Relaxed surfaces of BaZn2O3 (Pna21)

Miller indices refer to the conventional cell with roughly a = 6.1 Å, b = 10.5 Å, c = 5.5 Å. A slab's termination, or an adsorbate's site, needn't be the most stable one. Unless it was free, the lattice is the bulk crystal's, which may come from another functional.

A (110) slab (8 Ba, 24 O and 16 Zn atoms), relaxed in r2SCAN:
48
Lattice="5.5446 0 0 0 12.1412 0 0 0 24.8261" pbc="T T F"
O 4.844 5.639 7.821
Ba 0.062 9.883 7.945
O 4.892 0.236 8.082
Ba 5.535 3.246 8.178
Zn 3.021 5.551 8.165
O 2.541 10.178 8.497
Zn 3.112 11.995 8.516
O 2.45 3.821 8.746
O 1.956 6.95 8.902
Zn 0.048 6.594 9.333
Zn 2.826 8.563 9.57
O 2.02 0.855 9.69
O 4.78 8.367 9.771
Zn 0.089 0.531 9.879
Zn 2.823 2.556 10.212
O 4.775 2.232 10.537
O 5.392 5.551 11.044
Ba 2.656 5.754 11.247
O 5.457 11.256 11.2
Zn 0.065 9.247 11.338
O 1.975 8.688 11.401
Zn 0.013 3.703 11.599
Ba 2.749 11.2 11.627
O 1.932 3.298 11.807
O 4.705 8.893 13.019
Ba 5.521 0.992 13.199
Zn 2.785 8.489 13.227
O 4.747 3.504 13.425
Zn 2.838 2.945 13.489
O 2.685 0.936 13.626
Ba 5.429 6.437 13.579
O 2.62 6.641 13.782
O 2.003 9.96 14.289
Zn 0.051 9.636 14.614
Zn 2.862 11.661 14.947
O 2.007 3.825 15.055
O 4.793 11.337 15.137
Zn 0.054 3.629 15.256
Zn 2.82 5.598 15.494
O 4.729 5.242 15.925
O 5.223 8.371 16.08
Zn 0.34 0.197 16.31
O 5.313 2.013 16.329
Ba 2.763 8.946 16.648
Zn 0.249 6.641 16.661
O 2.119 11.956 16.744
Ba 2.834 2.309 16.882
O 2.071 6.552 17.005

A (110) slab (8 Ba, 24 O and 16 Zn atoms), relaxed in r2SCAN:
48
Lattice="5.5446 0 0 0 12.1412 0 0 0 26.6955" pbc="T T F"
O 2.179 9.861 8.005
Zn 0.411 9.837 8.515
Zn 2.917 11.315 8.906
O 4.804 11.183 9.141
Ba 2.592 2.982 9.29
O 5.161 2.532 9.562
Ba 2.995 8.05 9.595
O 0.052 8.253 9.611
O 1.989 5.567 9.682
O 1.999 0.47 9.939
Zn 5.516 0.708 9.922
Zn 0.414 6.457 10.211
Zn 2.773 5.438 11.489
O 4.682 5.867 11.481
Ba 0.002 10.036 11.717
Zn 2.822 12.081 11.669
O 4.73 0.397 11.826
O 2.691 10.038 11.758
Ba 5.437 3.311 11.914
O 2.643 3.578 12.002
O 1.833 6.956 12.357
Zn 5.528 6.696 13.093
Zn 2.749 8.577 13.071
O 1.882 0.77 13.186
O 4.654 8.373 13.51
Zn 5.522 0.567 13.624
Zn 2.755 2.448 13.602
O 4.605 2.188 14.338
O 5.415 5.566 14.694
Ba 2.665 5.833 14.782
O 1.957 8.747 14.87
O 5.463 11.247 14.938
Zn 0.05 9.204 15.026
Ba 2.774 11.249 14.978
O 1.91 3.277 15.214
Zn 0.001 3.706 15.207
Zn 3.186 2.687 16.484
Zn 2.743 8.436 16.774
O 4.772 8.674 16.756
O 4.761 3.577 17.014
O 2.824 0.891 17.085
Ba 0.223 1.094 17.1
O 2.389 6.612 17.133
Ba 5.364 6.162 17.406
O 2.032 10.102 17.554
Zn 0.145 9.97 17.79
Zn 3.183 11.448 18.18
O 4.952 11.424 18.691

A (010) slab (4 Ba, 12 O and 8 Zn atoms), relaxed in r2SCAN with the first 11 atoms held:
24
Lattice="5.5446 0 0 0 6.0832 0 0 0 24.845" pbc="T T F"
Zn 2.852 2.251 10.177
O 1.99 4.022 10.239
O 4.751 2.585 10.638
O 4.751 5.627 10.975
O 1.99 0.981 11.374
Zn 2.852 5.293 11.437
Zn 0.064 1.162 11.691
Ba 0 4.275 13.154
O 2.692 4.518 13.27
O 5.464 1.565 13.597
Ba 2.772 1.808 13.713
Ba 2.753 4.847 7.986
O 5.425 4.79 8.041
O 2.78 1.372 8.367
Ba 5.506 1.295 8.487
Zn 0.047 4.239 9.887
Zn 2.847 4.897 15.277
Zn 0.081 0.726 15.502
O 4.792 5.026 15.545
O 1.988 0.462 15.837
O 1.951 3.386 16.115
Zn 0.096 3.577 16.415
Zn 2.9 1.857 16.754
O 4.755 1.955 16.757

A (120) slab (12 Ba, 36 O and 24 Zn atoms), relaxed in r2SCAN:
72
Lattice="5.5446 0 0 0 16.0756 0 0 0 28.0704" pbc="T T F"
O 4.899 1.802 8.214
Zn 3.074 1.726 8.536
Ba 5.5 15.521 8.527
O 2.383 0.014 8.947
Ba 2.813 8.377 8.983
O 5.351 8.246 9.118
O 2.108 3.188 9.283
Zn 0.14 2.998 9.496
Zn 3 4.803 9.612
O 4.811 12.144 9.713
O 4.864 4.784 9.827
Zn 0.05 6.59 10.034
O 2.058 6.337 10.214
Zn 3.03 11.922 10.162
O 1.924 13.385 10.584
Zn 2.755 15.172 10.6
O 4.704 15.16 10.946
Ba 0.014 9.976 10.974
O 2.707 10.173 10.95
Zn 5.539 13.368 11.026
O 0 2.255 11.376
Ba 2.787 2.233 11.72
O 4.746 6.96 11.864
Zn 2.851 6.498 12.048
Zn 0.054 0.435 12.085
O 1.93 15.855 12.311
Ba 5.538 4.561 12.629
O 2.681 4.686 12.891
O 5.343 12.822 12.905
Zn 2.818 9.633 12.978
O 1.95 7.905 13.062
Ba 2.682 13.132 13.113
Zn 0.026 7.768 13.419
O 4.708 9.559 13.552
O 4.697 0.631 13.872
Zn 2.764 0.275 14.048
Zn 5.537 11.274 14.023
O 1.924 10.917 14.199
O 1.936 1.989 14.518
Zn 2.798 3.78 14.651
O 4.722 3.643 15.008
Ba 5.455 14.491 14.958
Zn 0.046 1.915 15.093
O 5.453 6.862 15.179
O 2.571 14.802 15.166
Ba 2.766 6.987 15.441
O 4.702 11.768 15.759
Zn 0.079 5.05 16.023
Zn 2.827 11.114 15.986
O 1.974 4.588 16.207
Ba 0.015 9.315 16.35
O 2.773 9.293 16.695
Zn 2.767 14.256 17.044
O 5.479 1.375 17.12
Ba 2.786 1.572 17.097
O 1.931 12.464 17.124
Zn 5.527 12.452 17.47
O 4.696 14.239 17.486
O 4.83 5.211 17.857
Zn 0.257 15.701 17.908
Zn 2.822 4.958 18.037
O 2.092 6.764 18.243
O 2.039 15.48 18.358
Zn 0.228 6.745 18.459
Zn 2.913 8.55 18.574
O 4.881 8.36 18.787
O 2.579 3.302 18.952
Ba 0.04 3.171 19.087
O 5.155 11.534 19.123
Zn 0.302 9.822 19.535
Ba 2.728 12.103 19.544
O 2.127 9.746 19.857
